Relaxed crystal structures

CsCrF5 (Pnma), relaxed in r2SCAN+rVV10:
{"group": "Pnma", "cell": {"a": 10.272, "b": 5.676, "c": 7.844}, "sites": [["Cs", "4c", 0.1878, 0.25, 0.6461], ["Cr", "4c", 0.0423, 0.25, 0.1601], ["F", "4a", 0, 0, 0], ["F", "8d", 0.081, 0.0273, 0.3113], ["F", "4c", 0.8717, 0.25, 0.197], ["F", "4c", 0.1939, 0.25, 0.0511]]}

Cs2FeCrF8 (P-62m), relaxed in r2SCAN+rVV10:
{"group": "P-62m", "cell": {"a": 9.477, "c": 7.797}, "sites": [["Cs", "6i", 0.5758, 0, 0.2487], ["Cr", "3f", 0.2279, 0, 0], ["Fe", "3g", 0.2323, 0, 0.5], ["F", "3f", 0.8308, 0, 0], ["F", "3g", 0.8336, 0, 0.5], ["F", "6i", 0.2236, 0, 0.2467], ["F", "6j", 0.4444, 0.1635, 0], ["F", "6k", 0.4485, 0.1678, 0.5]]}

CsV2F7 (Cmcm), relaxed in r2SCAN+rVV10:
{"group": "Cmcm", "cell": {"a": 3.911, "b": 21.853, "c": 7.29}, "sites": [["Cs", "4c", 0.5, 0.1677, 0.75], ["V", "4a", 0, 0, 0], ["V", "4c", 0, 0.1511, 0.25], ["F", "4b", 0.5, 0, 0], ["F", "4c", 0.5, 0.1484, 0.25], ["F", "4c", 0, -0.0332, 0.25], ["F", "8f", 0, 0.0843, 0.0701], ["F", "8f", 0, 0.2047, 0.0571]]}

Cs3Al2Cr4F21 (Cmcm), relaxed in r2SCAN+rVV10:
{"group": "Cmcm", "cell": {"a": 11.301, "b": 21.955, "c": 7.159}, "sites": [["Cs", "4c", 0.5, 0.1847, 0.75], ["Cs", "8g", 0.1658, 0.1719, 0.75], ["Al", "4a", 0, 0, 0], ["Cr", "8e", 0.3309, 0, 0], ["Al", "4c", 0, 0.1408, 0.25], ["Cr", "8g", 0.3302, 0.1466, 0.25], ["F", "4b", 0.5, 0, 0], ["F", "8e", 0.1606, 0, 0], ["F", "4c", 0.5, 0.1457, 0.25], ["F", "8g", 0.1607, 0.1354, 0.25], ["F", "4c", 0, -0.0231, 0.25], ["F", "8g", 0.3297, -0.0273, 0.25], ["F", "8f", 0, 0.0781, 0.0688], ["F", "16h", 0.3335, 0.0837, 0.0565], ["F", "8f", 0, 0.1931, 0.0675], ["F", "16h", 0.3274, 0.2037, 0.0631]]}

CsMgPdF5 (Imma), relaxed in r2SCAN:
{"group": "Imma", "cell": {"a": 6.535, "b": 7.489, "c": 10.545}, "sites": [["Cs", "4e", 0, 0.25, 0.6209], ["Mg", "4a", 0, 0, 0], ["Pd", "4c", 0.25, 0.25, 0.25], ["F", "4e", 0, 0.25, 0.9353], ["F", "16j", 0.2239, 0.0626, 0.1202]]}

Cs3Co2Al4F21 (Cmcm), relaxed in r2SCAN+rVV10:
{"group": "Cmcm", "cell": {"a": 11.064, "b": 21.471, "c": 7.043}, "sites": [["Cs", "4c", 0.5, 0.1697, 0.75], ["Cs", "8g", 0.1661, 0.1753, 0.75], ["Co", "4a", 0, 0, 0], ["Al", "8e", 0.3357, 0, 0], ["Co", "4c", 0, 0.1452, 0.25], ["Al", "8g", 0.3353, 0.1439, 0.25], ["F", "4b", 0.5, 0, 0], ["F", "8e", 0.1726, 0, 0], ["F", "4c", 0.5, 0.1342, 0.25], ["F", "8g", 0.1676, 0.1407, 0.25], ["F", "4c", 0, -0.0319, 0.25], ["F", "8g", 0.3372, -0.024, 0.25], ["F", "8f", 0, 0.0868, 0.0586], ["F", "16h", 0.333, 0.08, 0.0679], ["F", "8f", 0, 0.2036, 0.0705], ["F", "16h", 0.337, 0.1972, 0.0664]]}

Cs3Al4Rh2F21 (Cmcm), relaxed in r2SCAN+rVV10:
{"group": "Cmcm", "cell": {"a": 11.249, "b": 21.843, "c": 7.098}, "sites": [["Cs", "4c", 0.5, 0.165, 0.75], ["Cs", "8g", 0.1688, 0.1818, 0.75], ["Rh", "4a", 0, 0, 0], ["Al", "8e", 0.3378, 0, 0], ["Rh", "4c", 0, 0.1471, 0.25], ["Al", "8g", 0.3393, 0.1415, 0.25], ["F", "4b", 0.5, 0, 0], ["F", "8e", 0.1766, 0, 0], ["F", "4c", 0.5, 0.1305, 0.25], ["F", "8g", 0.1765, 0.1409, 0.25], ["F", "4c", 0, -0.0352, 0.25], ["F", "8g", 0.3394, -0.0233, 0.25], ["F", "8f", 0, 0.0893, 0.0347], ["F", "16h", 0.3351, 0.0785, 0.0683], ["F", "8f", 0, 0.2095, 0.059], ["F", "16h", 0.3423, 0.1939, 0.0669]]}

Cs3Al4Rh2F21 (C2221), relaxed in r2SCAN+rVV10:
{"group": "C222_1", "cell": {"a": 11.271, "b": 21.747, "c": 7.085}, "sites": [["Cs", "4b", 0, 0.3284, 0.25], ["Cs", "8c", 0.169, 0.1769, 0.7629], ["Rh", "4a", 0.3333, 0, 0], ["Al", "4a", 0.6713, 0, 0], ["Al", "4a", 0.9953, 0, 0], ["Rh", "4b", 0, 0.1418, 0.25], ["Al", "8c", 0.3384, 0.1447, 0.2497], ["F", "4a", 0.5092, 0, 0], ["F", "4a", 0.1581, 0, 0], ["F", "4a", 0.8328, 0, 0], ["F", "4b", 0, 0.634, 0.25], ["F", "8c", 0.1757, 0.1405, 0.2384], ["F", "4b", 0, 0.9885, 0.25], ["F", "8c", 0.3312, 0.9685, 0.2632], ["F", "8c", -0.0055, 0.0813, 0.0279], ["F", "8c", 0.335, 0.0886, 0.0502], ["F", "8c", 0.67, 0.0765, 0.0895], ["F", "8c", -0.0051, 0.2035, 0.0577], ["F", "8c", 0.343, 0.2011, 0.0775], ["F", "8c", 0.663, 0.1932, 0.0575]]}

Cs3Co2Al4F21 (C2221), relaxed in r2SCAN+rVV10:
{"group": "C222_1", "cell": {"a": 11.163, "b": 21.464, "c": 7.064}, "sites": [["Cs", "4b", 0, 0.3335, 0.25], ["Cs", "8c", 0.1708, 0.1732, 0.756], ["Co", "4a", 0.3332, 0, 0], ["Al", "4a", 0.6699, 0, 0], ["Al", "4a", 0.9969, 0, 0], ["Co", "4b", 0, 0.1479, 0.25], ["Al", "8c", 0.337, 0.146, 0.2497], ["F", "4a", 0.5023, 0, 0], ["F", "4a", 0.1644, 0, 0], ["F", "4a", 0.8334, 0, 0], ["F", "4b", 0, 0.6359, 0.25], ["F", "8c", 0.1742, 0.141, 0.2475], ["F", "4b", 0, 0.98, 0.25], ["F", "8c", 0.3328, 0.9713, 0.2615], ["F", "8c", -0.0008, 0.0804, 0.0531], ["F", "8c", 0.3344, 0.0864, 0.059], ["F", "8c", 0.6669, 0.0788, 0.0788], ["F", "8c", -0.0015, 0.2013, 0.0541], ["F", "8c", 0.3404, 0.202, 0.0726], ["F", "8c", 0.6613, 0.1969, 0.0601]]}

CsMgPdF5 (Cmcm), relaxed in r2SCAN+rVV10:
{"group": "Cmcm", "cell": {"a": 4.343, "b": 13.013, "c": 8.177}, "sites": [["Cs", "4b", 0.5, 0, 0], ["Mg", "4c", 0, 0.1629, 0.25], ["Pd", "4c", 0, 0.8383, 0.25], ["F", "4c", 0, 0.0092, 0.25], ["F", "4c", 0, 0.6716, 0.25], ["F", "4c", 0, 0.3187, 0.25], ["F", "8f", 0, 0.1589, 0.0129]]}

CsMgPdF5 (Pnma), relaxed in r2SCAN+rVV10:
{"group": "Pnma", "cell": {"a": 6.418, "b": 7.461, "c": 10.489}, "sites": [["Cs", "4c", -0.0113, 0.25, 0.632], ["Mg", "4a", 0, 0, 0], ["Pd", "4c", 0.2764, 0.25, 0.2332], ["F", "4c", 0.9846, 0.25, 0.9357], ["F", "8d", 0.2501, 0.0643, 0.1013], ["F", "8d", 0.8023, 0.0587, 0.1388]]}
